Relaxed structures from a DFT study of these cases:
- bis(ethylcyclopentadienyl)ruthenium adsorbed on a full inhibitor layer of N,N-dimethylaniline (bound by PhNMe2 → C8H10N* + ½ H2; 2.2 per nm²) on bare TiN(100)
- the reaction Ru(EtCp)2 → C14H17Ru* + H* (by C-H scission, on the surface's metal atoms; Ru(EtCp)2 = bis(ethylcyclopentadienyl)ruthenium) at a full inhibitor layer of N,N-dimethylaniline (bound by PhNMe2 → C8H10N* + ½ H2; 2.2 per nm²) on bare TiN(100)
- the reaction [C8H10N]* + Ru(EtCp)2 → EtCp* + [C8H10N]Ru(EtCp)* (Ru(EtCp)2 = bis(ethylcyclopentadienyl)ruthenium) at a full inhibitor layer of N,N-dimethylaniline (bound by PhNMe2 → C8H10N* + ½ H2; 2.2 per nm²) on bare TiN(100)
- bis(ethylcyclopentadienyl)ruthenium adsorbed on a full inhibitor layer of N,N-dimethylaniline (bound by PhNMe2 → C8H10N* + ½ H2; 2.2 per nm²), less one molecule per cell, on bare TiN(100)
- the reaction Ru(EtCp)2 → C14H17Ru* + H* (by C-H scission, on the surface's metal atoms; Ru(EtCp)2 = bis(ethylcyclopentadienyl)ruthenium) at a full inhibitor layer of N,N-dimethylaniline (bound by PhNMe2 → C8H10N* + ½ H2; 2.2 per nm²), less one molecule per cell, on bare TiN(100)
- the reaction [C8H10N]* + Ru(EtCp)2 → EtCp* + [C8H10N]Ru(EtCp)* (Ru(EtCp)2 = bis(ethylcyclopentadienyl)ruthenium) at a full inhibitor layer of N,N-dimethylaniline (bound by PhNMe2 → C8H10N* + ½ H2; 2.2 per nm²), less one molecule per cell, on bare TiN(100)

They can include metastable forms and reference structures, such as a clean host or a free molecule. Learned potentials proposed many of the starting structures, and made any amorphous part.

A slab (C46H58N84RuTi80), relaxed in r2SCAN+rVV10 with the first 80 atoms held:
269
Lattice="13.3585 0 0 0 13.3585 0 0 0 30" pbc="T T F"
N 0 0 6
N 6.679 0 6
Ti 4.676 0.668 6
Ti 11.355 0.668 6
N 2.672 1.336 6
N 9.351 1.336 6
Ti 0.668 2.004 6
Ti 7.347 2.004 6
N 5.343 2.672 6
N 12.023 2.672 6
Ti 3.34 3.34 6
Ti 10.019 3.34 6
N 1.336 4.008 6
N 8.015 4.008 6
Ti 6.011 4.676 6
Ti 12.691 4.676 6
N 4.008 5.343 6
N 10.687 5.343 6
Ti 2.004 6.011 6
Ti 8.683 6.011 6
N 0 6.679 6
N 6.679 6.679 6
Ti 4.676 7.347 6
Ti 11.355 7.347 6
N 2.672 8.015 6
N 9.351 8.015 6
Ti 0.668 8.683 6
Ti 7.347 8.683 6
N 5.343 9.351 6
N 12.023 9.351 6
Ti 3.34 10.019 6
Ti 10.019 10.019 6
N 1.336 10.687 6
N 8.015 10.687 6
Ti 6.011 11.355 6
Ti 12.691 11.355 6
N 4.008 12.023 6
N 10.687 12.023 6
Ti 2.004 12.691 6
Ti 8.683 12.691 6
Ti 0 0 8.112
Ti 6.679 0 8.112
N 4.676 0.668 8.112
N 11.355 0.668 8.112
Ti 2.672 1.336 8.112
Ti 9.351 1.336 8.112
N 0.668 2.004 8.112
N 7.347 2.004 8.112
Ti 5.343 2.672 8.112
Ti 12.023 2.672 8.112
N 3.34 3.34 8.112
N 10.019 3.34 8.112
Ti 1.336 4.008 8.112
Ti 8.015 4.008 8.112
N 6.011 4.676 8.112
N 12.691 4.676 8.112
Ti 4.008 5.343 8.112
Ti 10.687 5.343 8.112
N 2.004 6.011 8.112
N 8.683 6.011 8.112
Ti 0 6.679 8.112
Ti 6.679 6.679 8.112
N 4.676 7.347 8.112
N 11.355 7.347 8.112
Ti 2.672 8.015 8.112
Ti 9.351 8.015 8.112
N 0.668 8.683 8.112
N 7.347 8.683 8.112
Ti 5.343 9.351 8.112
Ti 12.023 9.351 8.112
N 3.34 10.019 8.112
N 10.019 10.019 8.112
Ti 1.336 10.687 8.112
Ti 8.015 10.687 8.112
N 6.011 11.355 8.112
N 12.691 11.355 8.112
Ti 4.008 12.023 8.112
Ti 10.687 12.023 8.112
N 2.004 12.691 8.112
N 8.683 12.691 8.112
N 0.001 0.005 10.25
N 6.68 0.006 10.246
Ti 4.701 0.658 10.228
Ti 11.38 0.658 10.23
N 2.68 1.338 10.239
N 9.36 1.338 10.241
Ti 0.67 1.995 10.238
Ti 7.35 1.996 10.238
N 5.344 2.672 10.241
N 12.023 2.671 10.242
Ti 3.338 3.377 10.227
Ti 10.017 3.377 10.23
Ti 6.006 4.676 10.237
Ti 12.685 4.675 10.237
N 4.011 5.342 10.244
N 10.69 5.342 10.247
Ti 2.019 5.989 10.228
Ti 8.699 5.989 10.229
N 0.002 6.681 10.242
N 6.681 6.682 10.242
Ti 4.656 7.315 10.215
Ti 11.335 7.315 10.216
N 2.668 8.015 10.239
N 9.348 8.015 10.24
Ti 0.673 8.7 10.231
Ti 7.353 8.7 10.23
N 5.339 9.351 10.242
N 12.018 9.351 10.244
Ti 3.327 10.03 10.233
Ti 10.006 10.031 10.235
N 1.339 10.686 10.249
Ti 6.042 11.375 10.225
Ti 12.721 11.375 10.227
N 4.006 12.026 10.239
N 10.686 12.026 10.242
Ti 1.966 12.685 10.231
Ti 8.646 12.685 10.234
N 1.331 4.002 10.252
N 8.01 4.003 10.253
N 8.018 10.686 10.25
Ti 2.666 1.341 12.221
Ti 9.345 1.341 12.225
Ti 5.358 2.671 12.229
Ti 12.039 2.671 12.232
Ti 6.666 6.681 12.225
Ti 13.345 6.68 12.225
Ti 2.669 8.011 12.233
Ti 9.35 8.012 12.234
Ti 5.34 9.348 12.219
Ti 12.022 9.349 12.223
Ti 4.017 12.026 12.23
Ti 10.695 12.025 12.234
N 3.356 3.33 12.326
N 10.034 3.331 12.332
Ti 1.365 4.023 12.344
Ti 8.038 4.024 12.344
N 1.981 6.024 12.32
N 8.66 6.025 12.318
N 4.677 7.357 12.34
N 11.356 7.357 12.338
Ti 1.337 10.699 12.348
N 5.998 11.333 12.324
N 12.68 11.331 12.324
N 2.019 12.701 12.331
N 8.698 12.701 12.339
N 4.668 0.674 12.35
N 11.35 0.673 12.355
N 0.674 2.001 12.38
N 7.352 2.003 12.382
N 6.013 4.681 12.379
N 12.692 4.681 12.376
Ti 4 5.329 12.447
Ti 10.676 5.327 12.449
N 0.659 8.676 12.381
N 7.336 8.676 12.375
N 3.348 10.015 12.374
N 10.025 10.015 12.381
Ti 8.005 10.702 12.351
Ti 0.018 13.337 12.458
Ti 6.693 13.342 12.45
C 3.586 5.548 14.618
C 10.239 5.577 14.624
C 6.49 12.945 14.625
C 13.188 12.877 14.637
H 1.875 1.869 14.696
H 8.608 1.901 14.722
H 3.417 2.806 14.744
N 1.659 3.973 14.7
N 8.322 3.997 14.724
N 1.426 10.962 14.726
N 8 10.959 14.738
H 3.534 11.221 14.724
H 2.571 12.739 14.748
H 6.535 2.94 14.817
H 10.119 2.889 14.755
H 13.188 2.976 14.771
H 8.855 9.046 14.794
H 2.433 9.128 14.782
H 10.119 11.067 14.768
H 9.269 12.648 14.779
H 11.792 1.136 14.887
H 5.188 1.281 14.852
H 5.248 6.894 14.879
H 11.894 6.931 14.885
C 2.393 2.747 15.102
C 9.1 2.798 15.122
H 6.345 4.685 15.087
H 13.062 4.726 15.059
H 0.69 9.012 15.116
H 7.111 9.074 15.127
C 2.641 11.72 15.119
C 9.259 11.627 15.151
C 12.202 0.234 15.337
C 5.582 0.389 15.334
C 0.299 3.836 15.253
C 6.972 3.819 15.289
C 2.41 5.114 15.267
C 9.043 5.169 15.256
C 4.327 6.513 15.321
C 10.955 6.574 15.307
C 1.587 9.605 15.284
C 8.054 9.593 15.294
C 0.281 11.708 15.289
C 6.911 11.785 15.308
H 2.398 2.658 16.196
H 9.115 2.711 16.214
H 2.728 11.747 16.211
H 9.326 11.651 16.244
H 0.32 3.633 16.324
H 7.004 3.623 16.368
C 8.557 5.801 16.401
H 1.826 9.624 16.352
H 8.295 9.592 16.362
C 1.975 5.675 16.469
C 3.936 7.057 16.543
C 10.517 7.183 16.482
C 13.093 11.273 16.497
C 5.103 0.097 16.608
C 6.406 11.445 16.565
C 11.661 13.19 16.556
H 7.613 5.514 16.845
H 1.053 5.36 16.942
H 10.881 0.416 17.033
C 9.291 6.817 17.011
H 4.552 7.806 17.032
H 11.117 7.955 16.955
H 0.076 10.364 16.973
H 4.401 0.765 17.099
C 2.735 6.654 17.104
H 6.716 10.538 17.067
C 12.096 12.008 17.13
C 5.502 12.277 17.218
H 12.201 2.154 17.535
H 10.501 4.263 17.631
H 0.881 0.925 17.695
H 8.902 7.296 17.903
H 2.384 7.079 18.038
H 7.705 1.284 18.137
H 9.431 1.705 18.132
C 12.318 3.041 18.139
H 11.675 11.655 18.065
C 11.418 4.149 18.191
H 5.125 11.999 18.196
H 2.103 2.935 18.553
C 8.615 1.311 18.741
C 1.13 1.023 18.754
H 2.045 0.454 18.935
H 8.863 0.279 19.002
C 0.071 3.31 19.005
C 11.957 5.105 19.104
C 1.307 2.481 19.161
H 0.319 0.561 19.322
H 11.507 6.051 19.364
C 13.192 4.589 19.605
H 8.096 3.174 19.695
C 8.442 2.176 19.982
H 1.652 2.547 20.197
Ru 11.575 3.235 20.164
H 0.487 5.078 20.313
H 10.822 0.426 20.397
H 7.653 1.75 20.615
C 9.691 2.321 20.796
C 10.753 1.367 20.922
C 10.006 3.416 21.664
H 9.402 4.302 21.795
C 11.709 1.87 21.857
H 12.619 1.377 22.162
C 11.246 3.141 22.317
H 11.746 3.779 23.029

A slab (C46H58N84RuTi80), relaxed in r2SCAN+rVV10 with the first 80 atoms held:
269
Lattice="13.3585 0 0 0 13.3585 0 0 0 30" pbc="T T F"
N 0 0 6
N 6.679 0 6
Ti 4.676 0.668 6
Ti 11.355 0.668 6
N 2.672 1.336 6
N 9.351 1.336 6
Ti 0.668 2.004 6
Ti 7.347 2.004 6
N 5.343 2.672 6
N 12.023 2.672 6
Ti 3.34 3.34 6
Ti 10.019 3.34 6
N 1.336 4.008 6
N 8.015 4.008 6
Ti 6.011 4.676 6
Ti 12.691 4.676 6
N 4.008 5.343 6
N 10.687 5.343 6
Ti 2.004 6.011 6
Ti 8.683 6.011 6
N 0 6.679 6
N 6.679 6.679 6
Ti 4.676 7.347 6
Ti 11.355 7.347 6
N 2.672 8.015 6
N 9.351 8.015 6
Ti 0.668 8.683 6
Ti 7.347 8.683 6
N 5.343 9.351 6
N 12.023 9.351 6
Ti 3.34 10.019 6
Ti 10.019 10.019 6
N 1.336 10.687 6
N 8.015 10.687 6
Ti 6.011 11.355 6
Ti 12.691 11.355 6
N 4.008 12.023 6
N 10.687 12.023 6
Ti 2.004 12.691 6
Ti 8.683 12.691 6
Ti 0 0 8.112
Ti 6.679 0 8.112
N 4.676 0.668 8.112
N 11.355 0.668 8.112
Ti 2.672 1.336 8.112
Ti 9.351 1.336 8.112
N 0.668 2.004 8.112
N 7.347 2.004 8.112
Ti 5.343 2.672 8.112
Ti 12.023 2.672 8.112
N 3.34 3.34 8.112
N 10.019 3.34 8.112
Ti 1.336 4.008 8.112
Ti 8.015 4.008 8.112
N 6.011 4.676 8.112
N 12.691 4.676 8.112
Ti 4.008 5.343 8.112
Ti 10.687 5.343 8.112
N 2.004 6.011 8.112
N 8.683 6.011 8.112
Ti 0 6.679 8.112
Ti 6.679 6.679 8.112
N 4.676 7.347 8.112
N 11.355 7.347 8.112
Ti 2.672 8.015 8.112
Ti 9.351 8.015 8.112
N 0.668 8.683 8.112
N 7.347 8.683 8.112
Ti 5.343 9.351 8.112
Ti 12.023 9.351 8.112
N 3.34 10.019 8.112
N 10.019 10.019 8.112
Ti 1.336 10.687 8.112
Ti 8.015 10.687 8.112
N 6.011 11.355 8.112
N 12.691 11.355 8.112
Ti 4.008 12.023 8.112
Ti 10.687 12.023 8.112
N 2.004 12.691 8.112
N 8.683 12.691 8.112
N 6.68 0.007 10.247
Ti 4.701 0.66 10.227
Ti 11.38 0.658 10.233
N 2.68 1.338 10.24
N 9.36 1.337 10.245
Ti 0.669 1.996 10.241
Ti 7.351 1.997 10.24
N 5.344 2.672 10.241
N 12.023 2.671 10.246
Ti 3.337 3.377 10.228
Ti 10.018 3.376 10.233
Ti 6.007 4.675 10.238
Ti 12.686 4.674 10.24
N 4.011 5.342 10.245
N 10.691 5.342 10.248
Ti 2.019 5.988 10.229
Ti 8.699 5.989 10.228
N 0.002 6.68 10.243
N 6.681 6.681 10.242
Ti 4.656 7.315 10.215
Ti 11.335 7.316 10.217
N 2.668 8.014 10.239
N 9.348 8.015 10.24
Ti 0.673 8.699 10.231
Ti 7.353 8.7 10.23
N 5.339 9.35 10.241
N 12.018 9.351 10.245
Ti 3.327 10.03 10.231
Ti 10.005 10.031 10.237
N 1.339 10.686 10.246
Ti 6.042 11.376 10.225
Ti 12.72 11.375 10.227
N 4.007 12.026 10.238
N 10.685 12.026 10.244
Ti 1.965 12.686 10.231
Ti 8.646 12.685 10.236
N 0 0.005 10.253
N 1.331 4.002 10.255
N 8.011 4.003 10.255
N 8.018 10.687 10.251
Ti 2.667 1.341 12.222
Ti 9.346 1.341 12.228
Ti 5.359 2.672 12.229
Ti 12.04 2.671 12.237
Ti 6.666 6.68 12.224
Ti 13.346 6.678 12.226
Ti 2.669 8.011 12.232
Ti 9.35 8.014 12.234
Ti 5.34 9.347 12.217
Ti 12.023 9.349 12.223
Ti 4.017 12.027 12.228
Ti 10.692 12.024 12.236
N 4.667 0.676 12.346
N 3.356 3.331 12.325
N 10.035 3.332 12.339
Ti 1.363 4.022 12.35
Ti 8.041 4.024 12.346
N 1.982 6.024 12.32
N 8.659 6.026 12.312
N 4.677 7.357 12.338
N 11.358 7.357 12.332
Ti 1.342 10.695 12.342
N 5.996 11.333 12.319
N 12.68 11.329 12.318
N 2.019 12.701 12.329
N 8.697 12.701 12.343
N 11.351 0.672 12.359
N 0.674 1.999 12.385
N 7.353 2.004 12.386
N 6.013 4.681 12.378
N 12.692 4.681 12.383
Ti 3.998 5.329 12.448
Ti 10.676 5.332 12.448
N 0.659 8.675 12.38
N 7.335 8.676 12.372
N 3.35 10.015 12.369
N 10.025 10.015 12.385
Ti 7.999 10.702 12.352
Ti 6.693 13.345 12.45
Ti 0.019 13.332 12.464
C 3.587 5.551 14.617
C 10.22 5.637 14.615
C 13.181 12.82 14.638
C 6.46 12.954 14.621
H 1.931 1.867 14.708
H 3.453 2.838 14.723
N 1.67 3.967 14.713
N 8.328 4.028 14.733
N 1.452 10.935 14.701
N 7.938 10.948 14.738
H 3.55 11.266 14.711
H 2.535 12.751 14.745
H 5.181 1.309 14.844
H 8.642 1.936 14.775
H 10.138 2.943 14.787
H 13.223 2.926 14.818
H 6.552 2.952 14.817
H 8.772 9.026 14.801
H 2.534 9.146 14.762
H 10.057 11.037 14.794
H 9.221 12.624 14.799
H 11.756 1.049 14.92
H 5.248 6.9 14.874
H 11.841 7.036 14.852
C 2.439 2.758 15.102
H 6.34 4.697 15.066
H 13.063 4.673 15.119
H 0.792 8.952 15.069
H 7.026 9.071 15.115
C 2.637 11.732 15.106
C 9.121 2.847 15.158
C 9.198 11.602 15.169
C 12.167 0.133 15.341
C 5.552 0.406 15.323
C 0.324 3.795 15.296
C 6.974 3.841 15.286
C 2.409 5.12 15.267
C 9.029 5.218 15.25
C 4.325 6.522 15.315
C 10.908 6.669 15.277
C 1.661 9.582 15.253
C 7.972 9.582 15.292
C 0.281 11.636 15.261
C 6.852 11.781 15.299
H 2.466 2.672 16.195
H 2.719 11.749 16.198
H 9.139 2.787 16.254
H 1.882 9.606 16.325
H 9.249 11.622 16.263
H 0.373 3.585 16.367
H 6.994 3.657 16.366
C 8.529 5.859 16.386
C 10.451 7.294 16.438
H 8.2 9.579 16.362
C 13.068 11.14 16.434
C 1.967 5.695 16.459
C 3.928 7.079 16.529
C 6.318 11.436 16.543
C 11.606 13.029 16.529
C 5.044 0.107 16.584
H 7.593 5.555 16.836
H 1.044 5.382 16.93
H 11.03 8.091 16.894
H 0.055 10.218 16.88
H 10.802 0.217 17.009
C 9.237 6.903 16.977
H 4.542 7.831 17.015
H 6.605 10.52 17.042
H 4.344 0.78 17.07
C 2.722 6.683 17.087
C 12.041 11.832 17.066
C 5.414 12.275 17.188
H 0.863 0.88 17.281
H 11.371 2.197 17.283
H 10.939 4.852 17.265
H 7.574 1.032 17.674
C 11.831 2.915 17.942
C 11.611 4.323 17.921
H 8.84 7.384 17.864
H 2.368 7.117 18.015
H 11.598 11.432 17.972
H 9.28 1.213 18.128
H 5.014 11.993 18.155
C 1.194 0.915 18.322
H 1.992 1.658 18.405
H 7.938 3.368 18.383
C 8.255 1.234 18.503
H 1.612 13.295 18.572
C 12.805 2.611 18.948
C 12.453 4.908 18.916
C 7.962 2.583 19.147
H 8.147 0.418 19.221
H 12.608 0.506 19.153
H 12.517 5.961 19.15
C 0.028 1.267 19.25
C 13.188 3.856 19.544
H 6.957 2.563 19.589
Ru 11.046 3.536 19.875
C 8.946 2.996 20.197
H 8.683 5.215 20.231
H 0.362 1.249 20.292
H 0.552 3.971 20.339
C 9.166 4.339 20.639
H 9.85 1.074 20.914
C 9.781 2.148 20.995
C 10.124 4.321 21.697
C 10.507 2.963 21.916
H 10.495 5.18 22.236
H 11.215 2.613 22.651

A slab (C32H40N84Ti80), relaxed in r2SCAN+rVV10 with the first 80 atoms held:
236
Lattice="13.3585 0 0 0 13.3585 0 0 0 25" pbc="T T F"
N 0 0 6
N 6.679 0 6
Ti 4.676 0.668 6
Ti 11.355 0.668 6
N 2.672 1.336 6
N 9.351 1.336 6
Ti 0.668 2.004 6
Ti 7.347 2.004 6
N 5.343 2.672 6
N 12.023 2.672 6
Ti 3.34 3.34 6
Ti 10.019 3.34 6
N 1.336 4.008 6
N 8.015 4.008 6
Ti 6.011 4.676 6
Ti 12.691 4.676 6
N 4.008 5.343 6
N 10.687 5.343 6
Ti 2.004 6.011 6
Ti 8.683 6.011 6
N 0 6.679 6
N 6.679 6.679 6
Ti 4.676 7.347 6
Ti 11.355 7.347 6
N 2.672 8.015 6
N 9.351 8.015 6
Ti 0.668 8.683 6
Ti 7.347 8.683 6
N 5.343 9.351 6
N 12.023 9.351 6
Ti 3.34 10.019 6
Ti 10.019 10.019 6
N 1.336 10.687 6
N 8.015 10.687 6
Ti 6.011 11.355 6
Ti 12.691 11.355 6
N 4.008 12.023 6
N 10.687 12.023 6
Ti 2.004 12.691 6
Ti 8.683 12.691 6
Ti 0 0 8.112
Ti 6.679 0 8.112
N 4.676 0.668 8.112
N 11.355 0.668 8.112
Ti 2.672 1.336 8.112
Ti 9.351 1.336 8.112
N 0.668 2.004 8.112
N 7.347 2.004 8.112
Ti 5.343 2.672 8.112
Ti 12.023 2.672 8.112
N 3.34 3.34 8.112
N 10.019 3.34 8.112
Ti 1.336 4.008 8.112
Ti 8.015 4.008 8.112
N 6.011 4.676 8.112
N 12.691 4.676 8.112
Ti 4.008 5.343 8.112
Ti 10.687 5.343 8.112
N 2.004 6.011 8.112
N 8.683 6.011 8.112
Ti 0 6.679 8.112
Ti 6.679 6.679 8.112
N 4.676 7.347 8.112
N 11.355 7.347 8.112
Ti 2.672 8.015 8.112
Ti 9.351 8.015 8.112
N 0.668 8.683 8.112
N 7.347 8.683 8.112
Ti 5.343 9.351 8.112
Ti 12.023 9.351 8.112
N 3.34 10.019 8.112
N 10.019 10.019 8.112
Ti 1.336 10.687 8.112
Ti 8.015 10.687 8.112
N 6.011 11.355 8.112
N 12.691 11.355 8.112
Ti 4.008 12.023 8.112
Ti 10.687 12.023 8.112
N 2.004 12.691 8.112
N 8.683 12.691 8.112
N 0.001 0.006 10.247
N 6.68 0.006 10.247
Ti 4.701 0.658 10.229
Ti 11.38 0.658 10.229
N 2.68 1.338 10.24
N 9.36 1.338 10.241
Ti 0.67 1.996 10.238
Ti 7.349 1.996 10.238
N 5.344 2.671 10.242
N 12.023 2.671 10.242
Ti 3.338 3.377 10.229
Ti 10.017 3.377 10.229
Ti 6.006 4.675 10.238
Ti 12.685 4.675 10.238
N 4.01 5.342 10.245
N 10.69 5.342 10.246
Ti 2.019 5.988 10.228
Ti 8.699 5.988 10.229
N 0.002 6.681 10.242
N 6.681 6.681 10.242
Ti 4.656 7.315 10.216
Ti 11.335 7.315 10.215
N 2.668 8.014 10.239
N 9.347 8.015 10.239
Ti 0.673 8.7 10.23
Ti 7.352 8.7 10.23
N 5.339 9.351 10.243
N 12.018 9.351 10.243
Ti 3.327 10.03 10.234
Ti 10.006 10.03 10.234
N 1.339 10.686 10.249
N 8.018 10.686 10.249
Ti 6.042 11.375 10.226
Ti 12.722 11.375 10.226
N 4.007 12.026 10.24
N 10.686 12.026 10.24
Ti 1.966 12.685 10.231
Ti 8.645 12.685 10.231
N 1.33 4.002 10.254
N 8.01 4.002 10.254
Ti 2.666 1.342 12.223
Ti 9.346 1.341 12.223
Ti 5.358 2.67 12.231
Ti 12.037 2.67 12.231
Ti 6.665 6.681 12.225
Ti 13.345 6.68 12.224
Ti 2.669 8.011 12.232
Ti 9.349 8.012 12.233
Ti 5.342 9.348 12.22
Ti 12.021 9.348 12.221
Ti 4.017 12.026 12.232
Ti 10.696 12.026 12.231
N 3.354 3.33 12.332
N 10.033 3.33 12.332
Ti 1.36 4.024 12.347
Ti 8.04 4.024 12.347
N 1.981 6.024 12.32
N 8.66 6.024 12.32
N 4.677 7.357 12.337
N 11.356 7.357 12.337
Ti 1.332 10.7 12.349
Ti 8.011 10.701 12.349
N 6 11.332 12.326
N 12.679 11.332 12.326
N 2.019 12.701 12.331
N 8.699 12.701 12.332
N 4.669 0.673 12.353
N 11.348 0.673 12.353
N 0.673 2.002 12.383
N 7.352 2.003 12.383
N 6.012 4.681 12.379
N 12.692 4.681 12.379
Ti 3.997 5.326 12.447
Ti 10.677 5.326 12.448
N 0.658 8.676 12.377
N 7.338 8.676 12.378
N 3.347 10.014 12.376
N 10.027 10.014 12.376
Ti 0.018 13.339 12.452
Ti 6.697 13.34 12.452
C 3.581 5.56 14.619
C 10.26 5.561 14.619
C 6.517 12.932 14.627
C 13.203 12.921 14.626
H 1.875 1.893 14.743
H 8.551 1.895 14.742
H 3.412 2.837 14.75
N 1.648 3.995 14.732
N 8.325 3.997 14.732
N 1.396 10.965 14.729
N 8.066 10.976 14.731
H 3.512 11.126 14.732
H 10.182 11.143 14.721
H 10.088 2.839 14.759
H 6.501 2.999 14.806
H 13.184 2.992 14.807
H 2.307 9.08 14.785
H 8.97 9.087 14.783
H 2.622 12.687 14.753
H 9.289 12.701 14.753
H 5.188 1.246 14.864
H 11.871 1.233 14.864
H 5.249 6.901 14.861
H 11.931 6.899 14.863
C 2.396 2.777 15.132
C 9.07 2.778 15.135
H 6.371 4.745 15.097
H 13.051 4.737 15.102
H 0.563 9.055 15.126
H 7.23 9.071 15.142
C 2.644 11.666 15.125
C 9.315 11.678 15.123
C 12.277 0.342 15.339
C 5.593 0.356 15.339
C 0.291 3.85 15.293
C 6.967 3.858 15.291
C 2.396 5.149 15.269
C 9.077 5.149 15.27
C 4.32 6.54 15.303
C 11.003 6.536 15.305
C 1.491 9.603 15.288
C 8.162 9.614 15.294
C 0.288 11.764 15.301
C 6.96 11.777 15.304
H 2.426 2.699 16.226
H 9.094 2.7 16.229
H 2.729 11.692 16.217
H 9.407 11.702 16.214
H 0.313 3.637 16.368
H 6.986 3.646 16.366
C 1.949 5.758 16.443
C 8.634 5.753 16.448
H 1.737 9.61 16.355
H 8.418 9.624 16.358
C 3.919 7.126 16.501
C 10.607 7.115 16.509
C 13.139 11.4 16.549
C 5.116 0.042 16.609
C 11.798 0.025 16.606
C 6.457 11.416 16.555
H 1.015 5.467 16.905
H 7.702 5.46 16.912
H 4.534 7.885 16.974
H 11.226 7.871 16.983
H 0.107 10.495 17.045
H 4.402 0.693 17.104
H 11.083 0.675 17.101
C 9.394 6.743 17.065
C 2.706 6.753 17.056
H 6.784 10.513 17.052
C 5.533 12.225 17.21
C 12.213 12.206 17.204
H 2.345 7.213 17.969
H 9.038 7.198 17.982
H 5.157 11.933 18.184
H 11.835 11.911 18.177
